Relaxed point defects in Cu2Al2Si5Se6S4 (C2)

Each is one defect in a periodic cell, named by the atoms that it adds and removes. Nearby atoms may have rearranged, and its site needn't be the most stable one. Unless it was free, the lattice is the bulk crystal's, which may come from another functional.

Al in place of one Cu atom (Al7Cu5S12Se18Si15, charge -1, atomic moments summing to 0.4 μB), loosely relaxed in r2SCAN+rVV10:
57
Lattice="0 10.4149 0 -8.0013 0 -7.9577 -8.0096 5.2074 7.9504" pbc="T T T"
Si -6.681 1.25 -6.471
Se -7.94 7.626 -5.51
S -5.443 10.351 -5.277
Se -8.108 2.498 -5.194
Cu -4.026 1.171 -3.963
Cu -4.025 6.335 -3.983
Cu -9.327 6.44 -3.985
Al -6.829 9.096 -4.013
Al -6.557 3.85 -3.944
Al -12.031 3.983 -3.911
Al -11.959 9.099 -3.782
Al -10.029 11.428 -3.423
S -7.819 5.256 -2.692
Se -10.224 3.222 -2.616
S -13.416 5.157 -2.561
Se -5.256 7.947 -2.621
S -8.172 10.296 -2.552
S -2.746 5.114 -2.54
Se -5.399 2.405 -2.442
Se -10.75 7.526 -2.421
Si -12.007 11.351 -1.835
Si -6.609 6.509 -1.449
Si -14.578 14.187 -1.365
Si -3.953 3.796 -1.339
Si -9.374 8.943 -1.281
Se -13.27 12.789 -0.231
Se -2.7 2.393 -0.037
Si -5.318 5.167 0.025
Se -7.957 7.674 -0.014
Se -2.674 7.717 0.016
Si -10.754 10.37 -0.022
Si -15.975 15.572 -0.039
Se -13.377 7.663 0.068
Se -7.873 12.758 0.088
Si -1.359 9.026 1.339
Si -6.669 3.764 1.427
Si -12.09 9.022 1.391
Si -9.373 11.656 1.441
Si -4.002 6.518 1.454
S -7.968 5.081 2.518
Se -10.655 7.607 2.479
S -2.76 5.238 2.627
Se -5.391 7.879 2.626
S -13.345 10.309 2.576
S -2.663 10.274 2.618
Se -5.222 12.848 2.63
Se -10.756 13.076 2.591
S -8.176 10.369 2.691
Cu -6.688 6.304 3.922
Al -9.528 9.078 3.971
Cu -6.669 11.501 4.01
Al -9.192 14.266 3.972
S -10.586 15.535 5.243
Se -8.005 7.805 5.302
S -5.607 10.019 5.387
Se -8.062 12.835 5.473
Si -9.374 6.416 6.477

Al in place of one Se atom (Al7Cu6S12Se17Si15, charge +1), relaxed in r2SCAN+rVV10:
57
Lattice="0 10.4149 0 -8.0013 0 -7.9577 -8.0096 5.2074 7.9504" pbc="T T T"
Si -9.315 8.967 -6.647
Si -6.58 1.232 -6.507
Se -7.923 7.603 -5.484
Se -8.036 2.642 -5.41
S -5.411 10.393 -5.214
Al -11.831 9.17 -4.063
Al -6.515 3.875 -3.966
Cu -3.994 6.317 -3.959
Cu -9.364 6.35 -4.043
Al -6.821 9.106 -3.993
Cu -9.319 11.514 -4.032
Cu -3.968 1.192 -3.902
Se -10.556 2.661 -2.664
S -7.937 5.133 -2.719
S -13.173 10.413 -2.744
S -13.339 5.115 -2.634
Se -10.735 7.672 -2.587
Se -5.316 7.858 -2.622
S -8.058 10.346 -2.565
S -2.724 5.174 -2.464
Se -5.383 2.432 -2.41
Si -6.794 6.517 -1.509
Si -11.966 11.692 -1.485
Si -9.325 9.041 -1.41
Si -14.526 14.203 -1.423
Si -1.35 1.164 -1.277
Si -4.056 3.955 -1.276
Se -8.148 7.636 -0.071
Se -13.295 12.861 -0.06
Si -5.462 5.308 -0.028
Se -13.216 7.591 0.028
Se -2.654 7.68 -0.015
Si -10.67 10.377 0.006
Se -7.986 12.831 0.046
Si -15.89 15.505 -0.014
Al -3.053 2.321 0.253
Si -6.748 3.847 1.308
Si -4.044 6.553 1.416
Si -12.03 8.99 1.393
Si -9.332 11.673 1.503
Se -5.115 2.41 2.266
S -2.561 10.384 2.408
S -2.787 5.166 2.547
Se -10.588 7.632 2.546
S -7.899 5.103 2.604
Se -5.425 7.932 2.61
S -13.276 10.306 2.554
Se -10.731 13.083 2.642
S -8.134 10.352 2.721
Al -4.072 3.884 3.92
Cu -6.575 11.576 3.861
Cu -6.703 6.423 4.039
Al -9.183 14.293 4.018
Al -9.509 9.102 4.08
S -10.553 15.544 5.343
Se -7.944 12.812 5.408
Se -8.011 7.866 5.501

Al in place of one Se atom (Al7Cu6S12Se17Si15, charge +3), loosely relaxed in r2SCAN+rVV10:
57
Lattice="0 10.4149 0 -8.0013 0 -7.9577 -8.0096 5.2074 7.9504" pbc="T T T"
Si -8.025 10.333 -7.905
Si -6.71 1.133 -6.377
Se -8.035 7.638 -5.512
Se -8.04 2.623 -5.295
S -5.4 10.338 -5.208
Cu -9.36 6.349 -3.987
Al -6.836 9.039 -3.991
Al -11.861 9.05 -4.039
Cu -9.337 11.44 -3.988
Cu -3.978 1.225 -3.948
Al -6.485 3.806 -3.899
S -7.913 5.109 -2.722
Se -5.267 7.769 -2.695
Se -10.793 12.89 -2.68
Se -10.759 7.625 -2.492
S -8.032 10.306 -2.541
Se -5.306 2.388 -2.366
S -13.409 5.011 -2.428
S -2.615 5.209 -2.448
Si -6.693 6.411 -1.508
Si -12.187 11.563 -1.461
Si -9.28 9 -1.386
Si -3.861 3.824 -1.331
Se -8.131 2.641 -0.079
Se -2.287 2.719 -0.076
Se -8.046 7.586 -0.083
Si -10.712 10.377 -0.068
Si -5.34 5.137 -0.012
Se -13.242 7.405 0.03
Se -2.804 7.694 0.049
Se -13.515 12.665 0.001
Si -6.746 3.79 1.319
Si -12.085 9.031 1.302
Si -9.415 11.833 1.332
Si -1.5 9.025 1.367
Si -4.068 6.447 1.473
Se -10.653 7.651 2.433
Se -5.354 12.747 2.41
S -13.318 10.274 2.538
S -2.711 10.373 2.52
S -8.236 10.46 2.531
S -7.851 5.151 2.604
Se -5.521 7.893 2.628
Se -10.781 13.178 2.604
S -2.884 5.159 2.724
Al -10.069 9.661 3.515
Al -4.253 3.806 3.925
Cu -11.917 11.465 3.908
Cu -6.799 11.58 3.931
Al -9.158 14.337 3.981
Cu -6.513 6.304 4.079
S -10.282 5.461 5.222
S -5.467 10.15 5.226
Se -8.156 12.788 5.49
Al -6.575 7.97 5.916
Si -8.979 6.673 6.456
Si -6.72 14.106 6.664

Al in place of one Se atom (Al7Cu6S12Se17Si15, charge -1), loosely relaxed in r2SCAN+rVV10:
57
Lattice="0 10.4149 0 -8.0013 0 -7.9577 -8.0096 5.2074 7.9504" pbc="T T T"
Si -6.68 1.263 -6.536
Se -7.938 7.615 -5.505
Se -8.011 2.69 -5.324
S -5.473 10.396 -5.291
Cu -9.342 11.531 -4.051
Cu -4.028 1.173 -3.963
Cu -9.324 6.394 -3.993
Al -11.85 9.061 -4.01
Al -6.826 9.104 -4.016
Al -6.429 3.831 -3.898
Se -10.615 2.651 -2.675
S -7.87 5.154 -2.716
S -13.207 10.368 -2.743
S -13.39 5.104 -2.583
Se -5.293 7.885 -2.644
S -8.082 10.33 -2.586
S -2.723 5.156 -2.52
Se -10.733 7.61 -2.488
Se -5.358 2.379 -2.378
Si -6.694 6.486 -1.487
Si -12.004 11.664 -1.502
Si -1.518 1.263 -1.411
Si -9.309 9.025 -1.393
Si -14.618 14.218 -1.375
Si -3.846 3.767 -1.234
Si -5.357 5.194 -0.061
Se -8.058 7.657 -0.074
Se -13.349 12.82 -0.074
Se -13.295 7.64 0.018
Se -2.647 7.633 0.004
Si -10.683 10.367 -0.014
Se -7.991 12.828 0.009
Al -2.515 2.569 0.542
Si -6.748 3.84 1.304
Si -1.362 8.997 1.316
Si -4.045 6.503 1.429
Si -12.052 8.998 1.38
Si -9.336 11.669 1.453
Se -5.271 12.842 2.378
S -7.961 5.111 2.536
Se -10.615 7.636 2.513
S -2.62 10.295 2.498
Se -5.437 7.888 2.604
S -13.28 10.304 2.562
Se -10.732 13.07 2.584
S -2.825 5.222 2.685
S -8.144 10.363 2.687
Al -4.166 3.878 3.931
Cu -6.648 11.597 3.917
Cu -6.695 6.333 3.976
Al -9.495 9.104 4.048
Cu -11.997 11.536 3.968
Al -9.191 14.275 3.972
S -10.603 15.484 5.204
Se -7.979 7.832 5.378
Se -8.03 12.811 5.458
Si -8.03 15.589 7.879

Al in place of one Se atom (Al7Cu6S12Se17Si15, charge -3), loosely relaxed in r2SCAN+rVV10:
57
Lattice="0 10.4149 0 -8.0013 0 -7.9577 -8.0096 5.2074 7.9504" pbc="T T T"
Si -6.842 1.402 -6.707
Si -9.352 8.955 -6.566
S -5.492 0.161 -5.448
Se -7.902 7.633 -5.393
Se -8.135 2.711 -5.306
Al -6.741 9.231 -4.061
Al -6.474 3.933 -4.049
Al -11.873 9.033 -3.966
Cu -9.328 11.482 -3.992
Cu -9.345 6.404 -3.923
S -7.836 5.186 -2.692
Se -5.253 7.961 -2.636
Se -10.637 12.972 -2.623
Se -5.377 2.456 -2.544
S -2.738 5.206 -2.474
S -8.02 10.343 -2.549
S -13.228 5.021 -2.43
Se -10.729 7.643 -2.41
Si -6.64 6.528 -1.488
Si -3.943 3.815 -1.372
Si -12.041 11.594 -1.43
Si -9.274 9.065 -1.332
Si -14.647 14.234 -1.34
Se -14.122 7.969 -0.433
Se -2.844 2.347 -0.05
Si -5.323 5.182 -0.014
Se -8.015 7.647 -0.038
Si -0.137 10.345 -0.023
Se -13.47 12.732 -0.039
Se -8.026 12.908 -0.027
Se -2.521 7.546 0.054
Si -10.718 10.313 0.079
Si -6.728 3.822 1.323
Si -12.024 8.731 1.425
Si -9.369 11.721 1.408
Si -3.95 6.427 1.468
Se -5.261 12.847 2.419
S -13.198 10.331 2.54
S -7.863 5.136 2.573
S -2.626 10.253 2.558
S -8.126 10.489 2.633
Se -10.746 13.136 2.58
S -2.758 5.143 2.74
Se -10.321 7.732 2.741
Se -5.389 7.743 2.668
Cu -11.955 6.416 3.879
Cu -6.651 11.649 3.924
Al -4.155 3.838 3.969
Cu -11.993 11.567 3.98
Al -9.214 14.377 3.96
Cu -6.527 6.134 4.072
Al -9.19 9.211 4.252
S -5.249 10.359 5.202
S -10.668 15.483 5.252
Se -8.045 12.884 5.414
Al -7.577 7.741 5.473
Si -9.378 6.451 6.395

Al in place of one Se atom (Al7Cu6S12Se17Si15, charge +2, atomic moments summing to 0.5 μB), relaxed in r2SCAN+rVV10:
57
Lattice="0 10.4149 0 -8.0013 0 -7.9577 -8.0096 5.2074 7.9504" pbc="T T T"
Si -8.04 10.33 -7.905
Si -6.718 1.156 -6.404
Se -7.989 7.606 -5.478
Se -8.057 2.647 -5.324
S -5.41 10.351 -5.23
Cu -3.978 1.208 -3.958
Cu -9.372 6.366 -3.972
Al -6.812 9.045 -3.988
Al -11.871 9.054 -4.018
Cu -9.316 11.458 -3.99
Al -6.514 3.836 -3.929
S -7.914 5.128 -2.708
Se -5.245 7.771 -2.678
Se -10.718 12.957 -2.69
S -13.379 5.034 -2.466
Se -10.762 7.624 -2.473
S -8.02 10.308 -2.544
Se -5.364 2.385 -2.423
S -2.595 5.105 -2.397
Si -6.693 6.431 -1.496
Si -12.135 11.619 -1.502
Si -9.284 9.01 -1.392
Si -3.934 3.77 -1.309
Se -8.047 7.609 -0.076
Si -10.708 10.399 -0.072
Se -2.588 2.51 0.023
Si -5.352 5.149 -0.012
Se -13.335 7.477 -0.002
Se -2.669 7.629 0.026
Se -13.46 12.735 -0.028
Se -8.106 13.027 -0.041
Si -6.752 3.818 1.348
Si -12.116 9.041 1.269
Si -4.012 6.45 1.436
Si -1.445 8.988 1.387
Si -9.4 11.808 1.368
Se -10.685 7.649 2.399
Se -5.349 12.772 2.42
Se -5.433 7.902 2.539
S -2.664 10.332 2.538
S -7.881 5.171 2.604
S -13.293 10.301 2.553
S -8.225 10.437 2.578
Se -10.766 13.146 2.646
S -2.843 5.162 2.708
Al -10.059 9.61 3.538
Al -4.217 3.827 3.918
Cu -6.765 11.585 3.941
Cu -6.427 6.305 3.986
Cu -11.877 11.427 3.969
Al -9.163 14.361 4.005
S -10.35 5.411 5.245
S -5.394 10.234 5.233
Se -8.126 12.808 5.482
Al -6.835 7.924 5.821
Si -9.112 6.675 6.544
Si -6.696 14.153 6.636

Al in place of one S atom (Al7Cu6S11Se18Si15, charge +1), relaxed in r2SCAN+rVV10:
57
Lattice="0 10.4149 0 -8.0013 0 -7.9577 -8.0096 5.2074 7.9504" pbc="T T T"
Se -7.89 7.662 -5.503
Se -8.079 2.692 -5.438
S -10.437 10.331 -5.387
S -5.357 5.167 -5.313
Al -7.043 9.451 -4.134
Cu -4.065 1.107 -4.004
Al -6.615 3.886 -3.974
Cu -9.294 6.418 -3.988
Al -11.708 9.097 -3.952
Cu -8.893 11.308 -3.983
Cu -4.166 6.499 -3.858
S -13.186 10.334 -2.746
Se -10.483 12.849 -2.744
S -13.275 5.035 -2.621
S -7.931 5.146 -2.639
S -2.863 5.091 -2.58
Se -5.567 8.129 -2.568
Se -5.491 2.315 -2.495
Se -10.467 7.801 -2.41
Al -7.769 11.008 -1.905
Si -11.975 11.594 -1.492
Si -6.75 6.514 -1.423
Si -14.549 14.2 -1.416
Si -3.991 3.746 -1.349
Si -9.115 9.1 -1.005
Se -2.7 2.364 -0.086
Se -13.263 12.849 -0.088
Si -5.33 5.18 -0.025
Se -2.658 7.645 -0.014
Se -13.357 7.775 -0.046
Se -8.177 12.856 0.013
Si -10.765 10.336 0.119
Se -8.122 7.403 0.177
Si -6.67 3.769 1.337
Si -14.651 6.526 1.342
Si -1.334 8.971 1.293
Si -12.177 9.041 1.438
Si -3.947 6.46 1.462
Si -9.48 11.659 1.559
Se -5.245 12.737 2.374
S -7.917 5.014 2.549
Se -10.708 7.634 2.49
S -13.437 15.597 2.501
S -2.715 5.161 2.677
Se -5.29 7.867 2.663
S -8.177 10.399 2.703
Se -10.8 13.128 2.689
Al -4.056 3.784 3.883
Cu -6.601 6.262 3.942
Cu -6.638 11.591 3.95
Al -9.547 9.085 3.967
Al -9.164 14.237 4.026
Se -7.956 7.826 5.248
S -10.574 15.539 5.229
Se -8.014 12.773 5.506
Si -9.343 6.429 6.416
Si -7.97 15.571 7.873

Al in place of one S atom (Al7Cu6S11Se18Si15, charge +3), loosely relaxed in r2SCAN+rVV10:
57
Lattice="0 10.4149 0 -8.0013 0 -7.9577 -8.0096 5.2074 7.9504" pbc="T T T"
Si -9.343 8.913 -6.6
Si -6.621 1.133 -6.442
Se -7.933 7.501 -5.475
S -5.49 10.238 -5.191
S -10.384 10.252 -5.24
Se -8.046 2.447 -5.037
Al -6.34 3.977 -4.167
Cu -4.078 6.255 -4.017
Cu -9.418 6.351 -3.992
Al -11.844 9.036 -3.96
Al -7.038 9.096 -3.941
Cu -8.933 10.877 -3.496
S -7.868 5.038 -2.776
Se -10.544 12.788 -2.773
Se -5.382 7.829 -2.697
S -13.238 10.358 -2.721
S -13.249 5.044 -2.565
S -2.799 5.054 -2.584
Se -5.432 2.419 -2.546
Se -10.691 7.626 -2.424
Al -8.021 2.632 -2.25
Si -9.161 9.214 -1.706
Si -6.692 6.49 -1.43
Si -12.048 11.574 -1.418
Si -14.561 14.203 -1.39
Si -3.947 3.785 -1.293
Se -7.972 7.894 -0.191
Si -10.613 10.281 -0.091
Se -2.725 2.358 -0.012
Si -5.346 5.188 0.021
Se -13.407 7.575 0.049
Se -2.704 7.694 0.013
Se -13.253 12.896 -0.035
Si -15.992 15.528 -0.006
Se -8.34 2.781 0.148
Si -11.976 8.875 1.269
Si -6.699 3.887 1.441
Si -3.99 6.496 1.464
Si -9.459 11.586 1.517
S -13.217 10.347 2.306
Se -5.335 12.755 2.405
Se -10.616 7.516 2.479
S -7.94 5.143 2.627
S -2.766 5.117 2.605
Se -5.4 7.875 2.614
S -8.139 10.351 2.655
Se -10.762 13.051 2.672
Al -4.142 3.841 3.846
Cu -11.994 6.237 3.944
Cu -6.574 6.29 4.037
Al -9.494 9.022 3.962
Cu -6.72 11.587 3.972
Al -9.171 14.255 4.043
Se -7.939 7.83 5.347
S -10.577 15.513 5.316
Se -8.039 12.79 5.54
Si -9.348 6.432 6.495

Al in place of one S atom (Al7Cu6S11Se18Si15, charge -1), loosely relaxed in r2SCAN+rVV10:
57
Lattice="0 10.4149 0 -8.0013 0 -7.9577 -8.0096 5.2074 7.9504" pbc="T T T"
Si -7.988 0.026 -7.918
Si -9.347 9.021 -6.578
Si -6.58 1.194 -6.432
Se -7.938 7.611 -5.435
Se -7.958 2.583 -5.236
S -5.382 10.333 -5.186
Al -11.895 9.112 -4.034
Al -6.796 9.076 -3.954
Cu -9.352 11.484 -3.965
Al -6.356 3.74 -3.897
Cu -9.283 6.304 -3.935
S -7.833 5.006 -2.697
Se -10.647 2.634 -2.611
S -2.687 5.171 -2.573
Se -5.291 7.797 -2.591
Se -5.031 2.264 -2.491
Se -10.756 7.625 -2.545
S -8.055 10.302 -2.527
Al -3.236 10.097 -1.836
Si -6.702 6.38 -1.466
Si -12.084 11.648 -1.496
Si -9.325 8.984 -1.395
Si -3.806 3.824 -1.304
Se -13.564 12.781 -0.162
Se -8.125 7.537 -0.089
Si -5.324 5.124 -0.001
Si -10.698 10.355 -0.018
Se -7.942 12.822 -0.009
Se -2.353 2.84 0.118
Se -2.534 7.535 0.069
Se -13.235 7.558 0.073
Si -6.745 3.796 1.364
Si -12.018 8.974 1.39
Si -9.336 11.681 1.416
Si -3.983 6.44 1.474
S -7.962 5.178 2.44
Se -10.803 13.061 2.448
Se -10.529 7.637 2.497
Se -5.406 7.878 2.538
S -2.626 10.338 2.508
Se -5.328 12.825 2.505
S -13.278 10.259 2.561
S -8.128 10.412 2.676
S -2.806 5.155 2.751
Al -9.609 14.719 3.812
Cu -11.461 5.916 3.925
Cu -6.713 6.358 3.922
Cu -11.982 11.546 3.92
Al -4.195 3.871 3.993
Al -9.407 9.102 4.023
Cu -6.843 11.736 4.028
S -5.29 10.4 5.185
Se -8.342 13.159 5.323
S -5.429 5.146 5.378
Se -7.844 7.927 5.364
Si -9.38 6.535 6.547
Si -6.747 14.288 6.511

Al in place of one S atom (Al7Cu6S11Se18Si15, charge -3), loosely relaxed in r2SCAN+rVV10:
57
Lattice="0 10.4149 0 -8.0013 0 -7.9577 -8.0096 5.2074 7.9504" pbc="T T T"
Si -6.646 1.195 -6.453
Se -8.221 7.619 -5.738
Se -7.998 2.608 -5.245
S -5.51 10.294 -5.221
S -10.808 5.041 -5.107
Al -7.005 8.952 -4.157
Cu -9.314 6.364 -4.007
Al -11.872 9.052 -4.011
Al -6.459 3.855 -3.898
Cu -9.343 11.477 -3.945
Cu -4.266 1.114 -3.825
Se -5.408 7.774 -2.798
S -7.901 5.147 -2.713
S -13.192 10.315 -2.653
S -2.676 5.169 -2.586
S -8.052 10.217 -2.583
Se -10.617 12.997 -2.553
S -13.419 5.026 -2.516
Se -10.728 7.583 -2.496
Al -2.814 10.29 -2.482
Se -5.383 2.521 -2.277
Si -6.656 6.4 -1.456
Si -9.303 8.956 -1.373
Si -12.009 11.607 -1.401
Si -3.838 3.92 -1.261
Si -14.673 14.168 -1.319
Se -3.082 8.726 -0.567
Se -8.04 7.589 -0.043
Si -10.647 10.303 0.043
Se -13.33 12.829 0.021
Se -7.912 12.759 0.026
Se -2.383 2.852 0.106
Si -5.222 5.262 0.081
Se -13.252 7.553 0.084
Si -1.613 9.178 1.1
Si -6.64 3.793 1.328
Si -12.005 8.913 1.431
Si -3.7 6.592 1.46
Si -9.297 11.637 1.465
Se -5.243 12.76 2.438
S -7.896 5.018 2.534
S -13.283 10.252 2.532
S -2.678 10.376 2.569
Se -10.641 13.036 2.609
Se -10.711 7.507 2.682
Se -5.386 7.802 2.651
S -8.11 10.293 2.668
Cu -11.978 11.5 3.896
Cu -6.615 11.528 3.944
Al -4.178 3.78 4.02
Cu -6.657 6.251 3.986
Al -9.448 9.042 4.021
Al -9.116 14.276 4.114
Se -7.831 7.918 5.323
Se -7.967 12.658 5.537
Si -9.324 6.605 6.536
Si -8.003 5.274 7.942

Al in place of one S atom (Al7Cu6S11Se18Si15, charge +2, atomic moments summing to 0.6 μB), loosely relaxed in r2SCAN+rVV10:
57
Lattice="0 10.4149 0 -8.0013 0 -7.9577 -8.0096 5.2074 7.9504" pbc="T T T"
Si -9.344 8.931 -6.564
Si -6.616 1.159 -6.464
Se -7.934 7.511 -5.454
Se -8.035 2.511 -5.212
S -5.527 10.249 -5.166
S -10.369 10.271 -5.196
Al -6.376 3.941 -4.201
Cu -9.398 6.315 -3.984
Cu -4.066 6.259 -4.01
Al -11.846 9.031 -3.96
Al -7.073 9.108 -3.886
Cu -8.887 10.924 -3.456
S -7.865 4.974 -2.765
Se -10.621 12.864 -2.773
Se -5.395 7.812 -2.691
S -13.257 10.326 -2.72
Se -5.346 2.446 -2.575
S -13.313 5.065 -2.563
S -2.766 5.101 -2.559
Se -10.719 7.586 -2.444
Al -7.907 2.383 -2.178
Si -9.14 9.141 -1.74
Si -6.715 6.442 -1.458
Si -12.05 11.589 -1.465
Si -14.591 14.196 -1.388
Si -3.925 3.81 -1.296
Se -8.019 7.792 -0.183
Si -10.589 10.29 -0.138
Se -13.304 12.854 -0.051
Se -2.733 2.361 -0.006
Si -5.35 5.191 0.016
Se -13.282 7.491 0.028
Se -2.705 7.722 0.033
Si -15.992 15.53 0.005
Se -8.332 2.822 0.183
Si -11.945 8.883 1.251
Si -6.7 3.907 1.462
Si -4.007 6.511 1.463
Si -9.454 11.609 1.495
S -13.188 10.329 2.318
Se -5.344 12.774 2.418
Se -10.583 7.541 2.49
S -2.803 5.131 2.614
S -7.942 5.171 2.644
Se -5.416 7.899 2.604
S -8.146 10.362 2.643
Se -10.777 13.057 2.664
Al -4.168 3.851 3.881
Cu -11.984 6.24 3.918
Cu -6.606 6.348 4.048
Al -9.49 9.056 3.977
Cu -6.712 11.571 3.971
Al -9.181 14.263 4.027
S -10.569 15.526 5.308
Se -7.948 7.869 5.384
Se -8.054 12.787 5.515
Si -9.347 6.437 6.506

Al in place of one S atom (Al7Cu6S11Se18Si15, charge -2, atomic moments summing to 0.4 μB), loosely relaxed in r2SCAN+rVV10:
57
Lattice="0 10.4149 0 -8.0013 0 -7.9577 -8.0096 5.2074 7.9504" pbc="T T T"
Si -8.011 0.042 -7.926
Si -6.62 1.186 -6.445
Se -8.224 7.609 -5.735
Se -7.972 2.576 -5.215
S -5.481 10.251 -5.234
S -10.804 5.052 -5.101
Al -7.014 8.946 -4.156
Cu -9.276 6.334 -3.99
Al -11.902 9.052 -4.002
Cu -4.183 1.134 -3.93
Al -6.424 3.807 -3.868
Cu -9.36 11.466 -3.936
Se -5.401 7.764 -2.825
S -7.851 5.118 -2.688
S -13.227 10.323 -2.655
S -2.672 5.172 -2.571
S -8.049 10.218 -2.585
S -13.432 5.044 -2.513
Se -10.723 7.576 -2.512
Se -10.628 12.997 -2.544
Al -2.749 10.317 -2.409
Se -5.275 2.435 -2.276
Si -6.636 6.414 -1.444
Si -9.301 8.945 -1.387
Si -12.034 11.605 -1.408
Si -3.819 3.922 -1.236
Se -3.136 8.752 -0.562
Se -8.023 7.602 -0.047
Si -10.648 10.292 0.025
Se -13.411 12.795 -0.013
Se -7.91 12.783 0.014
Si -5.218 5.272 0.097
Se -13.227 7.516 0.077
Se -2.351 2.9 0.166
Si -1.656 9.151 1.132
Si -6.654 3.805 1.338
Si -11.998 8.899 1.417
Si -9.282 11.622 1.433
Si -3.699 6.603 1.493
S -7.931 5.049 2.521
S -13.275 10.209 2.543
Se -5.261 12.779 2.453
Se -10.701 13.001 2.529
Se -10.621 7.526 2.631
S -2.703 10.377 2.58
Se -5.409 7.797 2.65
S -8.097 10.315 2.669
Cu -11.976 11.471 3.895
Al -4.183 3.794 4.031
Cu -6.68 6.253 3.987
Al -9.423 9.068 4.031
Cu -6.643 11.568 3.973
Al -9.226 14.267 3.974
Se -7.82 7.928 5.344
Se -8.055 12.743 5.483
Si -9.3 6.683 6.62
Si -6.703 14.186 6.617

Si in place of one Cu atom (Al6Cu5S12Se18Si16, charge +1), loosely relaxed in r2SCAN+rVV10:
57
Lattice="0 10.4149 0 -8.0013 0 -7.9577 -8.0096 5.2074 7.9504" pbc="T T T"
Si -9.305 9.014 -6.652
Si -6.669 1.309 -6.457
Se -7.967 7.574 -5.517
S -5.396 10.384 -5.322
Se -8.071 2.552 -5.186
Al -6.741 9.05 -4.119
Cu -4.002 1.198 -3.965
Al -6.504 3.851 -3.953
Cu -9.35 6.377 -3.972
Al -11.898 9.064 -3.734
Si -10.072 10.818 -3.336
Se -10.622 2.612 -2.691
S -7.877 5.167 -2.694
S -13.317 5.089 -2.561
Se -5.285 7.898 -2.636
S -8.08 10.27 -2.609
S -2.682 5.135 -2.524
Se -5.358 2.426 -2.423
Se -10.741 7.464 -2.372
Si -6.665 6.469 -1.481
Si -12.099 11.606 -1.433
Si -14.599 14.235 -1.38
Si -3.908 3.824 -1.337
Si -9.354 8.927 -1.3
Se -2.624 2.461 -0.02
Si -15.958 5.217 -0.029
Si -5.325 5.188 0.007
Se -13.37 7.698 0.046
Se -7.938 7.685 -0.017
Se -2.728 7.787 0.041
Si -10.694 10.376 0.025
Se -13.331 12.903 -0.021
Se -8.016 12.856 -0.005
Si -6.748 3.804 1.33
Si -12.084 9.014 1.397
Si -4.017 6.534 1.485
Si -9.339 11.704 1.469
Se -5.314 12.795 2.428
S -7.948 5.117 2.53
Se -10.621 7.624 2.462
S -2.774 5.185 2.631
S -13.296 10.331 2.578
S -2.627 10.295 2.552
Se -10.742 13.089 2.623
Se -5.38 7.909 2.694
S -8.133 10.381 2.666
Al -4.199 3.908 3.836
Cu -6.625 6.271 3.964
Al -9.493 9.096 3.963
Cu -11.983 11.526 3.994
Cu -6.74 11.638 3.969
Al -9.185 14.312 3.98
S -10.561 5.169 5.264
Se -7.935 7.839 5.292
S -5.399 10.372 5.331
Se -8.078 12.862 5.514
Si -9.341 6.48 6.471

Si in place of one Cu atom (Al6Cu5S12Se18Si16, charge +3), loosely relaxed in r2SCAN+rVV10:
57
Lattice="0 10.4149 0 -8.0013 0 -7.9577 -8.0096 5.2074 7.9504" pbc="T T T"
Si -9.31 8.969 -6.633
Si -6.624 1.172 -6.531
Se -7.955 7.545 -5.512
S -10.606 10.34 -5.297
S -5.409 10.384 -5.264
Se -8.108 2.573 -5.238
Al -6.754 9.012 -4.086
Cu -9.351 6.374 -3.964
Si -9.348 11.513 -3.966
Cu -3.981 1.196 -3.926
Cu -4.051 6.267 -3.95
Al -6.463 3.905 -3.792
Al -11.953 9.002 -3.843
S -13.299 10.364 -2.659
Se -10.592 12.972 -2.699
S -13.315 5.092 -2.555
S -7.932 5.165 -2.626
Se -5.289 7.888 -2.61
S -8.103 10.345 -2.625
S -2.731 5.106 -2.519
Se -5.387 2.361 -2.381
Se -10.751 7.541 -2.411
Si -6.686 6.486 -1.449
Si -12.082 11.574 -1.397
Si -14.597 14.2 -1.408
Si -3.929 3.793 -1.316
Si -9.394 8.963 -1.288
Se -2.655 2.413 -0.004
Si -5.347 5.169 0.015
Se -7.939 7.798 -0.028
Se -8.048 12.84 0.04
Se -13.229 12.958 -0.037
Se -13.487 7.763 0.058
Se -2.766 7.824 0.052
Si -10.714 10.36 0.08
Si -6.767 3.796 1.349
Si -12.115 8.99 1.437
Si -4.017 6.503 1.47
Si -9.348 11.68 1.515
Se -5.316 12.779 2.421
Se -10.648 7.595 2.464
S -7.969 5.099 2.554
Se -5.422 7.896 2.63
S -13.391 10.297 2.585
S -2.778 5.184 2.651
S -8.137 10.347 2.69
Se -10.762 13.044 2.67
Al -4.238 3.916 3.82
Cu -6.632 6.26 3.968
Al -9.515 9.074 3.978
Cu -6.714 11.606 3.965
Al -9.196 14.277 4.008
Se -7.947 7.825 5.299
S -10.579 15.543 5.294
Se -8.061 12.801 5.525
Si -9.364 6.469 6.462
Si -7.998 15.572 7.902
